Relaxed point defects in ScIn2Tl3Se6 (C2/m)

Each is one defect in a periodic cell, named by the atoms that it adds and removes. Nearby atoms may have rearranged, and its site needn't be the most stable one. Unless it was free, the lattice is the bulk crystal's, which may come from another functional.

One Se vacancy (In8Sc4Se23Tl12, charge +2), relaxed in r2SCAN+rVV10:
47
Lattice="10.4096 1.9908 0.0004 5.8134 -5.9723 7.653 4.5962 -7.9631 -7.6526" pbc="T T T"
Sc 14.991 -5.953 -7.619
Se 10.425 -5.952 -6.152
Se 6.899 -7.96 -6.095
Tl 9.392 -8.161 -3.862
Tl 5.724 -5.965 -3.866
Tl 16.13 -7.945 -3.771
Tl 12.724 -5.94 -3.787
Tl 9.249 -3.967 -3.848
Tl 12.629 -9.983 -3.694
Se 14.96 -10.013 -1.591
Se 8.183 -6.142 -1.628
Se 11.392 -0.014 -1.556
Se 11.52 -11.971 -1.502
Se 8.1 -9.959 -1.533
Se 11.514 -7.955 -1.524
Se 15.038 -5.963 -1.482
Se 11.487 -3.947 -1.504
Se 4.623 -3.962 -1.423
Se 8.027 -2.013 -1.406
In 7.073 -4.194 -0.198
In 3.193 -2.005 -0.131
In 7.095 0.204 -0.141
In 13.864 -11.954 0.035
Sc 10.413 -9.955 0.008
In 17.379 -9.934 -0.029
In 6.951 -7.991 0.044
In 13.876 -7.971 -0.033
Sc 10.429 -5.956 0.016
In 13.85 -3.97 0.01
Sc 10.403 -2.016 0.051
Se 9.294 -11.94 1.522
Se 12.719 -9.922 1.516
Se 9.315 -7.958 1.529
Se 16.215 -7.971 1.531
Se 12.717 -5.947 1.516
Se 9.267 -3.995 1.532
Se 9.214 0.006 1.531
Se 5.85 -5.866 1.565
Se 12.727 -1.936 1.585
Tl 15.012 -5.989 3.708
Tl 8.132 -9.963 3.792
Tl 11.565 -7.966 3.786
Tl 8.156 -5.983 3.803
Tl 11.526 -4.018 3.808
Tl 4.804 -3.788 3.77
Se 13.995 -3.877 5.997
Se 10.502 -6.093 6.31

One Se vacancy (In8Sc4Se23Tl12, charge -2), relaxed in r2SCAN+rVV10:
47
Lattice="10.4096 1.9908 0.0004 5.8134 -5.9723 7.653 4.5962 -7.9631 -7.6526" pbc="T T T"
Sc 14.964 -5.999 -7.589
Se 6.958 -7.995 -6.233
Se 10.257 -5.82 -5.998
Tl 16.369 -7.936 -3.896
Tl 12.648 -9.98 -3.8
Tl 9.372 -8.152 -3.813
Tl 12.673 -5.993 -3.838
Tl 5.874 -5.941 -3.798
Tl 12.704 -2.007 -3.81
Tl 9.268 -3.861 -3.733
Se 8.278 -6.204 -1.758
Se 15.056 -6.001 -1.674
Se 15.031 -9.991 -1.632
Se 4.62 -3.926 -1.607
Se 11.29 -0.019 -1.63
Se 11.505 -11.97 -1.493
Se 11.546 -8.014 -1.531
Se 11.543 -3.987 -1.533
Se 8.165 -10.05 -1.445
Se 8.147 -2.17 -1.437
In 3.196 -1.981 -0.35
In 13.909 -11.95 -0.055
In 13.917 -7.97 -0.078
In 7.004 -7.93 -0.073
Sc 10.363 -5.991 -0.052
In 13.951 -3.979 -0.084
Sc 10.348 -2.06 0.003
Sc 10.432 -9.98 0.054
In 17.355 -9.983 0.071
In 6.909 -0.083 0.2
In 6.507 -3.161 0.796
Se 5.806 -6.024 1.411
Se 12.697 -5.96 1.383
Se 12.809 -1.933 1.405
Se 12.746 -9.934 1.469
Se 16.217 -7.896 1.463
Se 9.344 -11.96 1.61
Se 9.364 -7.954 1.55
Se 9.34 -4.017 1.579
Se 9.472 -0.038 1.654
Tl 11.614 -3.982 3.683
Tl 8.036 -5.967 3.762
Tl 14.821 -5.948 3.825
Tl 11.749 -8.007 3.88
Tl 4.725 -4.027 3.874
Se 10.339 -6.023 5.972
Se 13.904 -3.995 6.235

One Se vacancy (In8Sc4Se23Tl12, charge -1, atomic moments summing to 0.6 μB), relaxed in r2SCAN+rVV10:
47
Lattice="10.4096 1.9908 0.0004 5.8134 -5.9723 7.653 4.5962 -7.9631 -7.6526" pbc="T T T"
Sc 14.965 -5.989 -7.595
Se 6.931 -7.99 -6.186
Se 10.333 -5.965 -6.07
Tl 16.277 -7.967 -3.855
Tl 9.352 -8.152 -3.774
Tl 12.69 -5.984 -3.808
Tl 5.845 -5.933 -3.78
Tl 2.311 -3.98 -3.81
Tl 9.27 -3.944 -3.748
Se 8.262 -6.188 -1.746
Se 15.019 -10.005 -1.598
Se 15.059 -5.996 -1.624
Se 11.317 -0.008 -1.618
Se 11.509 -11.985 -1.501
Se 8.139 -10.047 -1.462
Se 11.554 -8.013 -1.535
Se 11.541 -3.977 -1.535
Se 4.629 -3.918 -1.55
Se 8.143 -2.122 -1.48
In 3.187 -1.983 -0.294
In 13.913 -7.975 -0.06
In 7.009 -7.926 -0.059
Sc 10.367 -5.991 -0.065
In 13.952 -3.965 -0.06
In 13.89 -11.958 -0.026
Sc 10.434 -9.983 0.032
Sc 10.363 -2.059 -0.005
In 6.992 -0.031 0.029
In 17.352 -9.982 0.077
In 6.508 -3.182 0.745
Se 5.845 -5.973 1.434
Se 12.708 -5.948 1.388
Se 12.788 -1.93 1.448
Se 12.75 -9.944 1.485
Se 9.363 -7.963 1.529
Se 16.217 -7.903 1.492
Se 9.329 -4.012 1.547
Se 9.329 -11.956 1.592
Se 9.365 -0.045 1.603
Tl 8.078 -5.992 3.743
Tl 11.593 -3.982 3.673
Tl 11.704 -7.994 3.843
Tl 14.86 -5.922 3.795
Tl 4.72 -3.975 3.845
Tl 8.046 -2.033 3.86
Se 10.406 -6.041 6.085
Se 13.923 -3.963 6.187

One Sc vacancy (In8Sc3Se24Tl12, charge -3), relaxed in r2SCAN+rVV10:
47
Lattice="10.4096 1.9908 0.0004 5.8134 -5.9723 7.653 4.5962 -7.9631 -7.6526" pbc="T T T"
Se 10.416 -5.916 -6.142
Se 7.041 -7.917 -6.02
Tl 9.313 -7.953 -3.955
Tl 16.116 -7.923 -3.977
Tl 5.704 -5.982 -3.98
Tl 12.772 -5.969 -4.029
Tl 9.268 -3.989 -3.844
Se 8.119 -9.937 -1.552
Se 8.104 -2.04 -1.567
Se 11.526 -11.86 -1.522
Se 15.031 -9.949 -1.49
Se 11.548 -7.937 -1.49
Se 8.108 -6.013 -1.547
Se 15.039 -5.976 -1.536
Se 4.612 -3.997 -1.52
Se 11.518 -4.013 -1.536
Se 11.517 -0.064 -1.546
In 13.776 -11.958 -0.049
Sc 10.406 -9.98 0.027
In 17.471 -9.969 -0.013
In 6.953 -7.964 0.016
In 13.857 -7.934 -0.015
Sc 10.407 -5.968 -0.002
In 6.961 -4.008 0.011
In 13.865 -3.978 -0.02
In 3.346 -1.97 0.007
Sc 10.413 -1.962 -0.033
In 7.04 0.014 0.047
Se 9.297 -11.876 1.539
Se 9.299 -7.925 1.53
Se 16.204 -7.945 1.516
Se 5.779 -5.965 1.531
Se 12.708 -5.929 1.542
Se 9.266 -4 1.485
Se 5.785 -1.998 1.489
Se 12.7 -2.003 1.545
Se 9.292 -0.08 1.517
Se 12.716 -9.902 1.564
Tl 8.11 -9.952 3.824
Tl 11.548 -7.952 3.841
Tl 8.109 -1.988 3.823
Tl 11.501 -3.99 3.948
Tl 8.048 -5.97 4.024
Tl 15.111 -5.964 3.97
Tl 4.706 -4.021 3.978
Se 13.776 -4.024 6.019
Se 10.398 -6.023 6.137

One Sc vacancy (In8Sc3Se24Tl12, charge -2, atomic moments summing to 0.7 μB), relaxed in r2SCAN+rVV10:
47
Lattice="10.4096 1.9908 0.0004 5.8134 -5.9723 7.653 4.5962 -7.9631 -7.6526" pbc="T T T"
Se 7.006 -7.924 -6.065
Se 10.417 -5.923 -6.128
Tl 9.283 -7.957 -3.954
Tl 12.77 -5.97 -3.982
Tl 16.154 -7.919 -3.949
Tl 5.758 -5.983 -3.941
Tl 9.255 -3.994 -3.842
Se 11.539 -11.818 -1.554
Se 11.511 -4.014 -1.552
Se 8.102 -2.04 -1.559
Se 11.529 -0.113 -1.587
Se 8.115 -9.944 -1.524
Se 15.019 -9.943 -1.496
Se 11.538 -7.933 -1.505
Se 8.111 -6.018 -1.536
Se 15.036 -5.988 -1.533
Se 4.608 -4.008 -1.545
In 13.806 -11.957 -0.028
In 17.436 -9.967 -0.012
Sc 10.413 -9.928 0.022
In 6.949 -7.96 0.019
In 13.853 -7.932 -0.002
Sc 10.408 -5.969 -0.003
In 6.965 -4.01 -0.002
In 13.87 -3.981 -0.024
In 3.38 -1.975 0.007
Sc 10.405 -2.011 -0.027
In 7.011 0.015 0.026
Se 9.306 -7.925 1.547
Se 16.209 -7.933 1.54
Se 5.781 -5.954 1.528
Se 12.707 -5.923 1.53
Se 9.279 -4.006 1.5
Se 5.797 -1.999 1.492
Se 12.702 -1.998 1.519
Se 9.279 -0.122 1.548
Se 9.287 -11.827 1.581
Se 12.715 -9.901 1.556
Tl 8.11 -9.952 3.824
Tl 11.562 -7.947 3.838
Tl 8.111 -1.989 3.823
Tl 15.057 -5.959 3.935
Tl 4.664 -4.025 3.947
Tl 8.048 -5.97 3.978
Tl 11.533 -3.985 3.95
Se 10.399 -6.019 6.126
Se 13.809 -4.018 6.061

One Tl vacancy (In8Sc4Se24Tl11, charge -1), relaxed in r2SCAN+rVV10:
47
Lattice="10.4096 1.9908 0.0004 5.8134 -5.9723 7.653 4.5962 -7.9631 -7.6526" pbc="T T T"
Se 6.946 -7.943 -6.164
Se 10.399 -5.971 -6.142
Tl 5.838 -6.022 -3.864
Tl 12.635 -9.898 -3.822
Tl 16.296 -7.905 -3.821
Tl 12.626 -6.035 -3.826
Tl 9.246 -4.108 -3.823
Tl 12.694 -2.028 -3.839
Se 15.016 -9.97 -1.568
Se 4.602 -4.017 -1.577
Se 11.505 -0.011 -1.555
Se 11.502 -11.932 -1.54
Se 8.107 -9.959 -1.472
Se 11.446 -7.973 -1.533
Se 8.094 -6.016 -1.467
Se 15.009 -5.994 -1.546
Se 11.493 -4.006 -1.525
Se 8.137 -2.029 -1.53
In 13.803 -7.968 -0.072
In 13.9 -11.949 -0.012
Sc 10.398 -9.963 0.019
In 17.357 -9.952 0.018
In 6.933 -7.971 0.035
Sc 10.393 -5.988 0.025
In 6.949 -3.993 0.011
In 13.867 -3.977 -0.022
In 3.49 -1.98 -0.032
Sc 10.402 -1.999 -0.009
Sc 0.045 -0.009 -0.007
In 6.972 -0.002 0.006
Se 9.318 -11.97 1.548
Se 12.72 -9.944 1.508
Se 16.162 -7.955 1.538
Se 12.71 -5.949 1.506
Se 5.807 -1.963 1.498
Se 12.72 -1.954 1.476
Se 9.347 0.002 1.527
Se 9.317 -7.975 1.58
Se 5.762 -5.945 1.561
Se 9.328 -3.972 1.559
Tl 11.608 -7.975 3.815
Tl 8.098 -5.958 3.829
Tl 15.054 -5.977 3.839
Tl 11.601 -3.954 3.796
Tl 4.631 -3.866 3.854
Se 10.437 -5.988 6.069
Se 13.945 -3.995 6.133

One interstitial Se atom (In8Sc4Se25Tl12, charge -2), loosely relaxed in r2SCAN+rVV10:
49
Lattice="10.4096 1.9908 0.0004 5.8134 -5.9723 7.653 4.5962 -7.9631 -7.6526" pbc="T T T"
Se 10.281 -5.927 -6.292
Se 6.795 -7.864 -6.192
Tl 10.756 -3.93 -4.165
Tl 16.175 -7.813 -3.87
Tl 12.59 -9.918 -3.824
Tl 9.132 -7.621 -3.841
Tl 12.983 -5.994 -3.753
Tl 6.081 -5.7 -3.829
Tl 2.592 -3.81 -3.691
Se 8.204 -3.644 -3.65
Se 15.016 -9.971 -1.754
Se 11.407 -12.02 -1.7
Se 8.063 -9.872 -1.699
Se 11.414 -7.841 -1.659
Se 14.977 -5.911 -1.502
Se 11.404 -0.12 -1.421
Se 7.999 -5.943 -1.28
Se 4.55 -4.036 -1.298
Se 11.452 -3.949 -1.215
Se 7.939 -1.939 -1.151
In 13.784 -11.939 -0.183
Sc 10.298 -9.976 -0.223
In 17.387 -9.964 -0.208
In 13.817 -7.969 -0.159
In 6.94 -7.941 0.037
Sc 10.345 -5.995 0.093
In 3.329 -1.993 0.091
In 13.795 -4.021 0.174
Sc 10.287 -2.018 0.241
In 6.824 -0.011 0.153
In 6.83 -3.983 0.275
Se 12.565 -9.95 1.113
Se 16.164 -7.96 1.299
Se 9.25 -11.906 1.393
Se 9.304 -8.076 1.47
Se 12.659 -6.091 1.578
Se 9.28 0.081 1.649
Se 5.691 -6.061 1.718
Se 12.584 -1.97 1.694
Se 9.216 -4.06 1.765
Se 5.563 -1.949 1.761
Tl 11.553 -8.069 3.844
Tl 14.935 -6.519 3.885
Tl 8.016 -6.144 3.899
Tl 4.507 -4.076 3.856
Tl 11.588 -4.122 3.877
Se 10.306 -6.055 6.121
Se 13.919 -4.094 6.102
Sc 16.146 -3.995 7.613

One interstitial Sc atom (In8Sc5Se24Tl12, charge +3), relaxed in r2SCAN+rVV10:
49
Lattice="10.4096 1.9908 0.0004 5.8134 -5.9723 7.653 4.5962 -7.9631 -7.6526" pbc="T T T"
Se 10.391 -6.01 -6.268
Se 6.938 -7.888 -6.196
Tl 12.391 -2.46 -4.029
Tl 5.792 -5.981 -3.866
Tl 12.699 -9.817 -3.764
Tl 9.229 -7.987 -3.763
Tl 16.245 -7.951 -3.838
Tl 12.638 -6.131 -3.833
Tl 9.197 -4.176 -3.844
Se 4.587 -3.937 -1.698
Se 15.002 -9.974 -1.629
Se 14.965 -5.996 -1.594
Se 1.206 -1.968 -1.621
Se 8.207 -2.009 -1.564
Se 11.453 -11.876 -1.502
Se 11.448 -4.081 -1.514
Se 8.107 -9.936 -1.37
Se 11.386 -7.986 -1.399
Se 8.122 -6.077 -1.388
In 13.863 -11.933 -0.113
In 17.323 -9.981 -0.056
In 13.801 -7.975 -0.097
In 7.041 -3.958 -0.061
In 13.801 -3.979 -0.139
Sc 10.415 -13.891 -0.012
In 6.805 -7.971 0.032
Sc 10.463 -2.023 -0.024
In 7.118 -0.007 0
Sc 10.38 -9.985 0.132
Sc 10.398 -5.99 0.159
In 3.546 -1.946 0.241
Se 5.708 -5.855 1.417
Se 12.752 -1.988 1.44
Se 12.759 -9.958 1.491
Se 16.125 -7.98 1.52
Se 12.751 -5.93 1.507
Se 5.901 -1.955 1.461
Se 9.438 0.001 1.494
Se 9.308 -12.02 1.598
Se 9.339 -3.908 1.562
Se 9.305 -7.97 1.903
Tl 12.126 -7.956 3.584
Tl 7.816 -5.475 3.585
Tl 15.147 -5.902 3.751
Tl 11.65 -3.96 3.798
Tl 4.553 -3.882 3.888
Sc 9.243 -7.968 4.66
Se 10.414 -6.052 5.944
Se 13.973 -4.013 6.089

One interstitial Tl atom (In8Sc4Se24Tl13, charge +3), loosely relaxed in r2SCAN+rVV10:
49
Lattice="10.4096 1.9908 0.0004 5.8134 -5.9723 7.653 4.5962 -7.9631 -7.6526" pbc="T T T"
Sc 4.604 -7.944 -7.573
Se 6.859 -7.913 -6.093
Se 10.391 -5.897 -6.074
Tl 12.679 -5.879 -3.861
Tl 16.214 -7.981 -3.812
Tl 9.109 -7.859 -3.775
Tl 5.787 -5.903 -3.841
Tl 9.143 -3.925 -3.821
Tl 12.799 -9.959 -3.722
Tl 12.856 -1.841 -2.258
Se 11.411 -7.905 -1.681
Se 15.027 -10.027 -1.578
Se 14.972 -5.944 -1.557
Se 11.338 -3.941 -1.553
Se 11.156 0.029 -1.558
Se 11.515 -11.998 -1.547
Se 8.121 -9.998 -1.503
Se 8.07 -5.88 -1.431
Se 4.826 -4.082 -1.28
Se 7.959 -2.088 -1.29
In 13.691 -7.964 -0.255
In 6.915 -7.934 -0.172
In 17.304 -10.015 -0.105
Sc 10.49 -9.936 -0.13
In 13.886 -11.965 0.017
Sc 10.41 -5.91 -0.041
Sc 10.253 -1.963 0.121
In 6.967 0 0.163
In 14.058 -4.064 0.283
In 7.169 -4.008 0.444
In 3.704 -1.952 0.439
Se 12.742 -9.883 1.41
Se 9.421 -7.923 1.435
Se 16.152 -7.918 1.409
Se 12.679 -6.015 1.431
Se 9.366 -11.899 1.502
Se 12.698 -1.98 1.461
Se 5.925 -6.074 1.712
Se 9.489 -4.021 1.721
Se 9.339 0.048 1.665
Se 5.907 -1.952 1.867
Tl 8.045 -9.859 2.703
Tl 11.592 -7.995 3.821
Tl 14.854 -6.135 3.883
Tl 8.183 -6.03 4.005
Tl 4.61 -4.072 3.952
Tl 11.687 -4.09 3.985
Se 13.941 -4.079 6.227
Se 10.407 -6.133 6.28

One interstitial Tl atom (In8Sc4Se24Tl13, charge +1), loosely relaxed in r2SCAN+rVV10:
49
Lattice="10.4096 1.9908 0.0004 5.8134 -5.9723 7.653 4.5962 -7.9631 -7.6526" pbc="T T T"
Sc 15.014 -5.983 -7.629
Se 6.858 -7.898 -6.041
Se 10.418 -5.882 -6.021
Tl 12.397 -2.473 -4.093
Tl 12.79 -9.942 -3.776
Tl 16.171 -7.97 -3.785
Tl 9.199 -7.935 -3.805
Tl 12.767 -6.012 -3.847
Tl 5.674 -5.872 -3.801
Tl 9.183 -4.022 -3.786
Se 11.512 -7.96 -1.65
Se 8.088 -9.991 -1.581
Se 15.03 -5.962 -1.577
Se 8.061 -5.944 -1.559
Se 11.524 -11.962 -1.506
Se 15.043 -10.028 -1.546
Se 11.474 -3.982 -1.526
Se 4.623 -3.997 -1.376
Se 8.127 -1.988 -1.375
Se 11.498 -0.015 -1.449
Sc 10.395 -9.934 -0.111
In 13.842 -7.964 -0.129
Sc 10.376 -6.008 -0.078
In 17.353 -9.953 -0.03
In 6.938 -7.954 -0.04
In 13.827 -3.983 -0.031
In 13.883 -11.939 0.06
In 6.984 -3.97 0.07
Sc 10.443 -1.995 0.056
In 6.991 0.006 0.159
In 3.51 -1.989 0.309
Se 12.69 -9.906 1.435
Se 9.284 -7.98 1.369
Se 16.149 -7.917 1.45
Se 12.695 -5.958 1.411
Se 9.33 -11.924 1.453
Se 5.774 -5.97 1.521
Se 9.37 -4.025 1.526
Se 12.686 -2.026 1.613
Se 9.336 0.001 1.593
Se 5.865 -1.992 1.709
Tl 12.231 -7.877 3.649
Tl 7.836 -5.542 3.611
Tl 15.169 -5.942 3.896
Tl 11.579 -4.103 3.907
Tl 4.577 -3.998 3.919
Tl 9.316 -7.994 4.477
Se 13.922 -4.047 6.188
Se 10.469 -5.998 6.332

One interstitial Tl atom (In8Sc4Se24Tl13, charge +2, atomic moments summing to 0.7 μB), relaxed in r2SCAN+rVV10:
49
Lattice="10.4096 1.9908 0.0004 5.8134 -5.9723 7.653 4.5962 -7.9631 -7.6526" pbc="T T T"
Sc 4.596 -7.945 -7.584
Se 6.86 -7.916 -6.093
Se 10.378 -5.895 -6.073
Tl 12.68 -5.859 -3.861
Tl 16.203 -7.966 -3.804
Tl 9.123 -7.866 -3.774
Tl 5.796 -5.875 -3.83
Tl 9.169 -3.91 -3.792
Tl 12.799 -9.961 -3.726
Tl 2.577 -3.729 -2.25
Se 11.433 -7.912 -1.687
Se 11.515 -11.995 -1.56
Se 15.023 -10.059 -1.62
Se 14.98 -5.9 -1.601
Se 8.112 -9.995 -1.512
Se 11.385 -3.92 -1.54
Se 11.115 0.055 -1.547
Se 8.107 -5.904 -1.442
Se 7.992 -2.068 -1.292
Se 4.968 -4.095 -1.155
In 13.717 -7.958 -0.268
In 6.911 -7.93 -0.158
In 17.285 -10.008 -0.112
Sc 10.475 -9.938 -0.115
Sc 10.423 -5.907 -0.054
In 13.875 -11.963 0.018
Sc 10.267 -1.954 0.097
In 6.977 -0.002 0.166
In 14.054 -4.06 0.273
In 7.165 -4.031 0.446
In 3.727 -1.961 0.455
Se 16.021 -7.931 1.312
Se 12.724 -9.89 1.401
Se 9.397 -7.932 1.417
Se 12.672 -6.019 1.429
Se 9.373 -11.905 1.491
Se 12.697 -1.974 1.471
Se 9.478 -4.023 1.717
Se 9.336 0.048 1.668
Se 5.913 -6.131 1.767
Se 5.919 -1.935 1.897
Tl 7.915 -9.903 2.705
Tl 11.54 -8.023 3.817
Tl 14.837 -6.142 3.881
Tl 4.618 -4.082 3.949
Tl 8.173 -6.062 4.007
Tl 11.682 -4.115 3.972
Se 13.918 -4.061 6.227
Se 10.412 -6.141 6.287

One interstitial In atom (In9Sc4Se24Tl12, charge +3), relaxed in r2SCAN+rVV10:
49
Lattice="10.4096 1.9908 0.0004 5.8134 -5.9723 7.653 4.5962 -7.9631 -7.6526" pbc="T T T"
Sc 14.982 -5.95 -7.599
Se 6.846 -7.911 -6.128
Se 10.369 -5.897 -6.029
Tl 5.797 -5.949 -3.867
Tl 9.033 -3.904 -3.896
Tl 16.263 -8.039 -3.83
Tl 12.713 -5.898 -3.839
Tl 12.81 -9.969 -3.694
Tl 9.127 -7.861 -3.726
In 12.758 -1.94 -1.819
Se 11.442 -7.916 -1.666
Se 11.2 -3.968 -1.698
Se 11.483 -12.013 -1.588
Se 15.053 -6.002 -1.561
Se 11.156 0.037 -1.649
Se 8.105 -10.009 -1.515
Se 15.053 -10.012 -1.542
Se 4.84 -4.097 -1.491
Se 8.043 -5.894 -1.424
Se 7.893 -2.053 -1.325
In 13.759 -7.963 -0.185
Sc 10.45 -9.952 -0.138
In 6.992 -7.974 -0.086
Sc 10.389 -5.952 -0.056
In 13.89 -11.943 0.01
In 17.33 -9.985 -0.003
Sc 10.141 -1.972 0.071
In 14.223 -4.118 0.243
In 6.971 0.032 0.2
In 7.151 -3.995 0.397
In 3.738 -1.847 0.425
Se 12.729 -1.979 1.213
Se 12.696 -9.89 1.383
Se 9.4 -7.955 1.44
Se 12.684 -5.945 1.371
Se 9.349 -11.896 1.504
Se 16.212 -7.904 1.488
Se 5.96 -6.029 1.742
Se 9.482 -4.011 1.685
Se 9.356 0.032 1.651
Se 5.91 -1.97 1.855
Tl 8.107 -9.862 3.034
Tl 11.575 -7.955 3.777
Tl 14.815 -6.123 3.855
Tl 11.717 -4.012 3.943
Tl 8.234 -6.033 4.002
Tl 4.57 -4.075 3.974
Se 13.907 -4.063 6.248
Se 10.441 -6.082 6.261

One interstitial In atom (In9Sc4Se24Tl12, charge +1), relaxed in r2SCAN+rVV10:
49
Lattice="10.4096 1.9908 0.0004 5.8134 -5.9723 7.653 4.5962 -7.9631 -7.6526" pbc="T T T"
Sc 4.609 -7.96 -7.638
Se 6.855 -7.888 -6.039
Se 10.42 -5.896 -6.046
Tl 12.439 -2.405 -4.099
Tl 12.76 -6.005 -3.854
Tl 12.798 -9.95 -3.769
Tl 16.173 -7.97 -3.783
Tl 9.212 -7.925 -3.794
Tl 5.677 -5.859 -3.791
Tl 9.193 -3.996 -3.816
Se 8.093 -9.984 -1.573
Se 11.51 -7.959 -1.632
Se 15.023 -5.965 -1.585
Se 8.067 -5.943 -1.558
Se 11.537 -11.968 -1.519
Se 15.049 -10.024 -1.545
Se 11.482 -3.979 -1.529
Se 4.606 -3.974 -1.388
Se 8.126 -1.989 -1.399
Se 11.513 -0.017 -1.447
Sc 10.402 -9.94 -0.105
In 13.848 -7.961 -0.117
Sc 10.38 -6.008 -0.068
In 13.88 -11.939 0.045
In 17.361 -9.955 -0.026
In 6.944 -7.945 -0.045
In 13.811 -3.99 -0.048
In 6.998 -3.959 0.061
Sc 10.433 -2.009 0.052
In 7.008 0.004 0.141
In 3.52 -1.986 0.388
Se 12.699 -9.91 1.435
Se 9.287 -7.983 1.379
Se 16.166 -7.912 1.448
Se 12.693 -5.963 1.425
Se 9.331 -11.925 1.459
Se 5.767 -5.947 1.497
Se 9.369 -4.027 1.539
Se 12.679 -2.039 1.609
Se 9.35 0 1.573
Se 5.89 -1.986 1.705
Tl 12.092 -7.903 3.631
Tl 7.859 -5.635 3.575
Tl 15.131 -5.95 3.848
Tl 11.58 -4.107 3.916
Tl 4.599 -4.002 3.921
In 9.264 -7.994 4.646
Se 13.928 -4.045 6.174
Se 10.451 -6.02 6.313

One interstitial In atom (In9Sc4Se24Tl12, charge +2, atomic moments summing to 0.7 μB), loosely relaxed in r2SCAN+rVV10:
49
Lattice="10.4096 1.9908 0.0004 5.8134 -5.9723 7.653 4.5962 -7.9631 -7.6526" pbc="T T T"
Se 6.852 -7.878 -6.052
Se 10.422 -5.933 -6.102
Tl 12.755 -6.044 -3.864
Tl 12.818 -9.904 -3.765
Tl 16.164 -7.975 -3.761
Tl 9.215 -7.922 -3.784
Tl 5.679 -5.883 -3.778
Tl 9.193 -4.025 -3.828
Se 11.483 -7.966 -1.588
Se 15.011 -5.974 -1.55
Se 11.484 -4.006 -1.564
Se 11.54 -11.946 -1.548
Se 8.097 -9.968 -1.537
Se 15.035 -10.022 -1.533
Se 8.077 -5.977 -1.517
Se 8.125 -1.997 -1.458
Se 11.5 -0.011 -1.506
Se 4.594 -3.936 -1.413
Sc 10.397 -9.948 -0.066
In 13.825 -7.968 -0.097
In 13.789 -3.988 -0.06
In 13.866 -11.938 0.038
In 17.351 -9.96 -0.043
In 6.928 -7.951 -0.017
Sc 10.392 -6.008 -0.035
In 7.024 -3.956 0.04
Sc 10.446 -2.02 0.002
In 7.056 -0.002 0.122
In 3.561 -1.976 0.474
Se 9.319 -11.944 1.466
Se 12.693 -9.92 1.461
Se 9.291 -7.976 1.5
Se 16.17 -7.932 1.477
Se 12.699 -5.962 1.455
Se 5.759 -5.915 1.479
Se 9.367 -3.995 1.528
Se 9.4 0.005 1.513
Se 12.676 -2.032 1.59
Se 5.937 -1.974 1.698
Tl 18.28 -8.352 3.501
Tl 7.885 -5.625 3.518
Tl 12.041 -7.936 3.624
Tl 15.121 -5.939 3.834
Tl 11.586 -4.08 3.921
Tl 4.603 -3.987 3.927
In 9.207 -7.984 4.763
Se 13.923 -4.036 6.141
Se 10.425 -6.064 6.293
Sc 5.832 -5.944 7.624

Se in place of one Sc atom (In8Sc3Se25Tl12, charge +1), loosely relaxed in r2SCAN+rVV10:
48
Lattice="10.4096 1.9908 0.0004 5.8134 -5.9723 7.653 4.5962 -7.9631 -7.6526" pbc="T T T"
Se 6.841 -7.994 -6.18
Se 10.368 -5.973 -6.111
Tl 16.146 -7.99 -3.803
Tl 12.712 -6.079 -3.81
Tl 5.806 -5.976 -3.78
Tl 2.311 -3.994 -3.812
Tl 9.199 -4.012 -3.803
Tl 12.621 -10.076 -3.664
Tl 9.143 -7.946 -3.742
Se 11.431 -7.983 -1.556
Se 11.516 -4.026 -1.602
Se 11.52 0.034 -1.649
Se 14.997 -9.992 -1.543
Se 15.021 -6.001 -1.527
Se 4.631 -4.001 -1.54
Se 8.098 -2.04 -1.524
Se 11.454 -11.91 -1.412
Se 8.067 -9.982 -1.449
Se 8.083 -5.982 -1.438
Sc 10.459 -2.038 -0.105
In 13.838 -11.94 0.016
Sc 10.374 -9.901 0.044
In 13.869 -7.971 -0.011
Sc 10.397 -5.956 0.009
In 13.884 -3.974 -0.015
In 3.496 -1.982 -0.049
In 6.938 0.002 -0.03
Se 10.369 1.951 0.025
In 17.316 -9.95 0.067
In 6.932 -7.959 0.058
In 6.949 -3.952 0.071
Se 9.355 -0.007 1.36
Se 12.699 -9.902 1.522
Se 12.704 -5.944 1.468
Se 9.377 -3.895 1.549
Se 12.724 -1.943 1.45
Se 9.317 -12.012 1.603
Se 9.302 -7.923 1.589
Se 16.194 -7.941 1.58
Se 5.787 -5.932 1.574
Se 5.823 -1.916 1.565
Tl 11.608 -7.941 3.829
Tl 14.995 -5.971 3.829
Tl 8.113 -5.889 3.81
Tl 4.626 -3.954 3.84
Tl 11.651 -3.972 3.75
Se 10.43 -5.962 6.105
Se 13.943 -3.949 6.176

Se in place of one Sc atom (In8Sc3Se25Tl12, charge -1), loosely relaxed in r2SCAN+rVV10:
48
Lattice="10.4096 1.9908 0.0004 5.8134 -5.9723 7.653 4.5962 -7.9631 -7.6526" pbc="T T T"
Se 10.511 -5.915 -6.24
Se 7.294 -7.92 -5.698
Tl 9.595 -7.945 -3.975
Tl 9.278 -4.069 -3.892
Tl 16.152 -7.927 -3.815
Tl 12.716 -6.089 -3.785
Tl 5.759 -5.99 -3.815
Tl 12.705 -2.015 -3.829
Tl 12.566 -10.031 -3.504
Se 8.134 -2.064 -1.721
Se 8.13 -6.063 -1.551
Se 11.533 -4.042 -1.57
Se 8.166 -9.942 -1.533
Se 14.916 -9.918 -1.46
Se 15.005 -5.991 -1.488
Se 4.554 -3.964 -1.519
Se 11.534 0.052 -1.523
Se 11.547 -11.925 -1.296
Se 11.547 -7.986 -1.337
In 17.406 -9.973 -0.153
In 6.923 0.035 -0.239
In 6.955 -4.005 -0.11
Sc 10.405 -2.045 -0.139
In 6.942 -7.974 0.008
Sc 10.381 -5.964 0.046
In 13.864 -3.95 0.017
Sc 10.41 -9.969 0.138
In 13.863 -7.918 0.117
Se 10.349 1.813 0.093
In 13.847 -11.941 0.155
In 3.462 -1.943 0.165
Se 9.216 -0.022 1.264
Se 9.23 -3.913 1.401
Se 5.919 -1.974 1.421
Se 16.254 -7.973 1.522
Se 5.79 -5.929 1.496
Se 12.639 -1.961 1.533
Se 19.692 -10.071 1.561
Se 9.254 -7.927 1.609
Se 12.683 -5.866 1.586
Se 12.696 -9.878 1.692
Tl 8.047 -5.861 3.848
Tl 15.076 -5.94 3.832
Tl 4.655 -3.981 3.812
Tl 11.53 -7.889 3.878
Tl 11.272 -3.945 3.886
Se 13.565 -3.961 5.679
Se 10.285 -5.998 6.166
